Relaxed crystal structures

MgScSbO5 (P42/mmc), relaxed in r2SCAN+rVV10:
{"group": "P4_2/mmc", "cell": {"a": 3.941, "c": 12.23}, "sites": [["Mg", "2c", 0, 0.5, 0], ["Sc", "2d", 0, 0.5, 0.5], ["Sb", "2e", 0, 0, 0.25], ["O", "2b", 0.5, 0.5, 0], ["O", "4g", 0, 0, 0.0897], ["O", "4i", 0, 0.5, 0.2754]]}

MgScSbO5 (Cmc21), relaxed in r2SCAN+rVV10:
{"group": "Cmc2_1", "cell": {"a": 3.894, "b": 10.28, "c": 10.106}, "sites": [["Sb", "4a", 0, 0.1818, 0.25], ["Mg", "4a", 0, 0.1424, 0.5715], ["Sc", "4a", 0, 0.1316, 0.9381], ["O", "4a", 0, 0.7347, 0.2537], ["O", "4a", 0, 0.0429, 0.1225], ["O", "4a", 0, 0.0583, 0.3917], ["O", "4a", 0, 0.2924, 0.0869], ["O", "4a", 0, 0.3162, 0.3973]]}

MgScSbO5 (P21/c), relaxed in r2SCAN+rVV10:
{"group": "P2_1/c", "cell": {"a": 9.474, "b": 5.197, "c": 7.527, "beta": 109.38}, "sites": [["Sc", "4e", 0.0226, 0.7576, 0.1135], ["Mg", "4e", 0.279, 0.75, 0.4796], ["Sb", "4e", 0.352, 0.2527, 0.7118], ["O", "4e", 0.0605, 0.6102, 0.3704], ["O", "4e", 0.1656, 0.06, 0.5656], ["O", "4e", 0.2488, 0.5728, 0.7293], ["O", "4e", 0.3534, 0.1112, 0.9581], ["O", "4e", 0.4534, 0.5679, 0.1664]]}

MgScSbO5 (Cc), relaxed in r2SCAN+rVV10:
{"group": "Cc", "cell": {"a": 10.629, "b": 5.195, "c": 7.224, "beta": 112.23}, "sites": [["Sb", "4a", 0, 0.0059, 0], ["Sc", "4a", 0.1381, 0.492, 0.2425], ["Mg", "4a", 0.8627, 0.5095, 0.7628], ["O", "4a", 0.8233, 0.855, 0.852], ["O", "4a", 0.9255, 0.3322, 0.0488], ["O", "4a", 0.001, 0.8157, 0.2491], ["O", "4a", 0.0838, 0.3202, 0.4597], ["O", "4a", 0.181, 0.848, 0.6445]]}

MgScSbO5 (P-1), relaxed in r2SCAN+rVV10:
{"group": "P-1", "cell": {"a": 8.001, "b": 5.123, "c": 5.678, "alpha": 90.79, "beta": 57.82, "gamma": 71.35}, "sites": [["Sb", "2i", 0.1976, 0.3951, 0.0128], ["Mg", "2i", 0.4346, 0.784, 0.9161], ["Sc", "2i", 0.803, 0.0864, 0.4608], ["O", "2i", 0.8982, 0.3982, 0.2238], ["O", "2i", 0.1169, 0.7623, 0.2477], ["O", "2i", 0.7084, 0.9629, 0.2369], ["O", "2i", 0.2889, 0.1618, 0.2278], ["O", "2i", 0.5078, 0.6112, 0.2196]]}

Sc2SnO5 (P-1), no spin, relaxed in r2SCAN+rVV10:
{"group": "P-1", "cell": {"a": 8.216, "b": 5.292, "c": 5.711, "alpha": 90.58, "beta": 56.22, "gamma": 71.34}, "sites": [["Sn", "2i", 0.1879, 0.4011, 0.0193], ["Sc", "2i", 0.4431, 0.7802, 0.8908], ["Sc", "2i", 0.8187, 0.0878, 0.4466], ["O", "2i", 0.8872, 0.4015, 0.2401], ["O", "2i", 0.125, 0.7712, 0.244], ["O", "2i", 0.7102, 0.9678, 0.2446], ["O", "2i", 0.2906, 0.1503, 0.2274], ["O", "2i", 0.4987, 0.6214, 0.219]]}

Sc2SnO5 (C2/c), no spin, relaxed in r2SCAN+rVV10:
{"group": "C2/c", "cell": {"a": 10.812, "b": 5.293, "c": 7.312, "beta": 112.04}, "sites": [["Sc", "8f", 0.1362, 0.496, 0.2348], ["Sn", "4a", 0, 0, 0], ["O", "4e", 0, 0.8053, 0.25], ["O", "8f", 0.0786, 0.3368, 0.4507], ["O", "8f", 0.183, 0.1536, 0.1524]]}

MgScSbO5 (P21/c), relaxed in r2SCAN+rVV10:
{"group": "P2_1/c", "cell": {"a": 10.04, "b": 5.251, "c": 7.443, "beta": 111.31}, "sites": [["Mg", "4e", -0.0052, 0.7535, 0.0993], ["Sb", "4e", 0.2538, 0.7519, 0.4938], ["Sc", "4e", 0.3663, 0.2402, 0.746], ["O", "4e", 0.0578, 0.6193, 0.3723], ["O", "4e", 0.1658, 0.0466, 0.5687], ["O", "4e", 0.2451, 0.5864, 0.7463], ["O", "4e", 0.3442, 0.0706, 0.9806], ["O", "4e", 0.4358, 0.5847, 0.1424]]}

MgScSbO5 (C2/c), relaxed in r2SCAN+rVV10:
{"group": "C2/c", "cell": {"a": 5.269, "b": 14.123, "c": 9.872, "beta": 88.67}, "sites": [["Sb", "4a", 0, 0, 0], ["Mg", "8f", 0.4983, 0.1228, 0.9753], ["Sc", "4e", 0, 0.5673, 0.25], ["Sc", "4e", 0, 0.1905, 0.25], ["Sb", "4e", 0, 0.8051, 0.25], ["O", "8f", 0.8461, 0.8972, 0.1187], ["O", "8f", 0.3197, 0.0031, 0.0979], ["O", "8f", 0.8192, 0.0919, 0.1196], ["O", "8f", 0.3526, 0.1929, 0.1447], ["O", "8f", 0.8147, 0.2964, 0.148]]}

MgScSbO5 (C2/c), relaxed in r2SCAN+rVV10:
{"group": "C2/c", "cell": {"a": 5.093, "b": 15.285, "c": 9.355, "beta": 90.91}, "sites": [["Sb", "4a", 0, 0, 0], ["Mg", "8f", 0.0063, 0.2029, 0.9486], ["Sc", "4e", 0, 0.591, 0.25], ["Sc", "4e", 0, 0.3994, 0.25], ["Sb", "4e", 0, 0.1969, 0.25], ["O", "8f", 0.8355, 0.9092, 0.1144], ["O", "8f", 0.3153, -0.003, 0.1311], ["O", "8f", 0.8393, 0.1055, 0.1171], ["O", "8f", 0.3083, 0.1937, 0.1317], ["O", "8f", 0.8595, 0.2886, 0.1254]]}

MgScSbO5 (P2/c), no spin, relaxed in r2SCAN+rVV10:
{"group": "P2/c", "cell": {"a": 20.925, "b": 5.235, "c": 7.244, "beta": 112.07}, "sites": [["Sb", "2a", 0, 0, 0], ["Sb", "2d", 0.5, 0, 0], ["Sb", "4g", 0.2448, 0.5079, 0.9988], ["Mg", "4g", 0.065, 0.519, 0.7142], ["Mg", "4g", 0.1346, 0.9779, 0.4436], ["Sc", "4g", 0.3074, 0.9976, 0.2664], ["Sc", "4g", 0.423, 0.5124, 0.7439], ["O", "4g", 0.1548, 0.3643, 0.8709], ["O", "4g", 0.0932, 0.1272, 0.1519], ["O", "4g", 0.2164, 0.8285, 0.0774], ["O", "4g", 0.0407, 0.6829, 0.9482], ["O", "4g", 0.2523, 0.3379, 0.2578], ["O", "2e", 0, 0.8149, 0.25], ["O", "2f", 0.5, 0.8165, 0.25], ["O", "4g", 0.3044, 0.7865, 0.5016], ["O", "4g", 0.4598, 0.672, 0.5418], ["O", "4g", 0.339, 0.3143, 0.6438], ["O", "4g", 0.4101, 0.1511, 0.3639]]}

MgScSbO5 (P21/c), relaxed in r2SCAN+rVV10:
{"group": "P2_1/c", "cell": {"a": 10.648, "b": 5.195, "c": 7.221, "beta": 112.28}, "sites": [["Mg", "4e", 0.1069, 0.2612, 0.2646], ["Sb", "4e", 0.2426, 0.7542, 0.5006], ["Sc", "4e", 0.3843, 0.2435, 0.7488], ["O", "4e", 0.0708, 0.6034, 0.3528], ["O", "4e", 0.1779, 0.0868, 0.5559], ["O", "4e", 0.251, 0.5658, 0.7541], ["O", "4e", 0.3376, 0.0644, 0.9686], ["O", "4e", 0.4277, 0.5968, 0.1447]]}

MgScSbO5 (Cc), relaxed in r2SCAN+rVV10:
{"group": "Cc", "cell": {"a": 10.278, "b": 5.321, "c": 7.264, "beta": 110.59}, "sites": [["Sb", "4a", 0.995, 0.0037, 0.995], ["Sc", "4a", 0.1223, 0.4873, 0.2213], ["Mg", "4a", 0.2622, -0.0085, 0.4307], ["O", "4a", 0.8146, 0.8574, 0.8711], ["O", "4a", 0.9322, 0.3237, 0.0561], ["O", "4a", 0.0243, 0.8391, 0.2585], ["O", "4a", 0.1076, 0.2903, 0.4651], ["O", "4a", 0.1883, 0.8525, 0.6434]]}

MgScSbO5 (P-1), relaxed in r2SCAN+rVV10:
{"group": "P-1", "cell": {"a": 5.916, "b": 5.197, "c": 7.213, "alpha": 90.26, "beta": 109.8, "gamma": 63.64}, "sites": [["Sb", "1a", 0, 0, 0], ["Sb", "1b", 0, 0, 0.5], ["Sc", "2i", 0.2769, 0.3508, 0.241], ["Mg", "2i", 0.2724, 0.3718, 0.736], ["O", "2i", 0.6404, 0.0347, 0.8538], ["O", "2i", 0.8465, 0.4059, 0.0478], ["O", "2i", -0.0002, 0.815, 0.2494], ["O", "2i", 0.1634, 0.2419, 0.4577], ["O", "2i", 0.3566, 0.6712, 0.6458]]}

Sc2SnO5 (P21/c), no spin, relaxed in r2SCAN+rVV10:
{"group": "P2_1/c", "cell": {"a": 9.844, "b": 5.386, "c": 7.623, "beta": 109.75}, "sites": [["Sc", "4e", 0.0053, 0.7478, 0.1058], ["Sn", "4e", 0.2723, 0.7469, 0.4895], ["Sc", "4e", 0.3615, 0.2448, 0.7301], ["O", "4e", 0.0543, 0.6107, 0.3712], ["O", "4e", 0.1528, 0.0332, 0.5598], ["O", "4e", 0.2368, 0.5884, 0.7349], ["O", "4e", 0.3372, 0.0974, 0.9655], ["O", "4e", 0.4463, 0.5769, 0.1547]]}

MgScSbO5 (P-1), relaxed in r2SCAN:
{"group": "P-1", "cell": {"a": 5.931, "b": 5.21, "c": 7.234, "alpha": 90.23, "beta": 109.84, "gamma": 63.67}, "sites": [["Sb", "1a", 0, 0, 0], ["Sb", "1b", 0, 0, 0.5], ["Sc", "2i", 0.2763, 0.3506, 0.2407], ["Mg", "2i", 0.2724, 0.3726, 0.7356], ["O", "2i", 0.6409, 0.0348, 0.8532], ["O", "2i", 0.8471, 0.4053, 0.0475], ["O", "2i", 0.0001, 0.8153, 0.2495], ["O", "2i", 0.162, 0.2427, 0.4572], ["O", "2i", 0.3567, 0.6726, 0.6463]]}

MgScSbO5 (Cmc21), relaxed in r2SCAN:
{"group": "Cmc2_1", "cell": {"a": 3.902, "b": 10.306, "c": 10.128}, "sites": [["Sb", "4a", 0, 0.1817, 0.25], ["Mg", "4a", 0, 0.1421, 0.5714], ["Sc", "4a", 0, 0.1318, 0.9382], ["O", "4a", 0, 0.7344, 0.2538], ["O", "4a", 0, 0.0433, 0.1222], ["O", "4a", 0, 0.0579, 0.3913], ["O", "4a", 0, 0.2922, 0.0873], ["O", "4a", 0, 0.3155, 0.3973]]}

MgScSbO5 (P21/c), relaxed in r2SCAN+rVV10:
{"group": "P2_1/c", "cell": {"a": 5.1, "b": 5.395, "c": 13.373, "beta": 111.01}, "sites": [["Mg", "4e", 0.0821, 0.1843, 0.0859], ["Sc", "4e", 0.2109, 0.7419, 0.2437], ["Sb", "4e", 0.4162, 0.1809, 0.4046], ["O", "4e", 0.0667, 0.5288, 0.8516], ["O", "4e", 0.1676, 0.0351, 0.8534], ["O", "4e", 0.2224, 0.6661, 0.5663], ["O", "4e", 0.3999, 0.1587, 0.5514], ["O", "4e", 0.4084, 0.1042, 0.2561]]}

MgScSbO5 (P21/c), relaxed in r2SCAN:
{"group": "P2_1/c", "cell": {"a": 5.104, "b": 5.399, "c": 13.485, "beta": 110.7}, "sites": [["Mg", "4e", 0.0791, 0.1833, 0.0848], ["Sc", "4e", 0.209, 0.7396, 0.243], ["Sb", "4e", 0.4163, 0.1784, 0.4043], ["O", "4e", 0.0676, 0.5318, 0.8512], ["O", "4e", 0.1669, 0.0378, 0.8526], ["O", "4e", 0.2237, 0.6656, 0.5662], ["O", "4e", 0.3959, 0.1583, 0.5495], ["O", "4e", 0.4127, 0.0997, 0.2579]]}
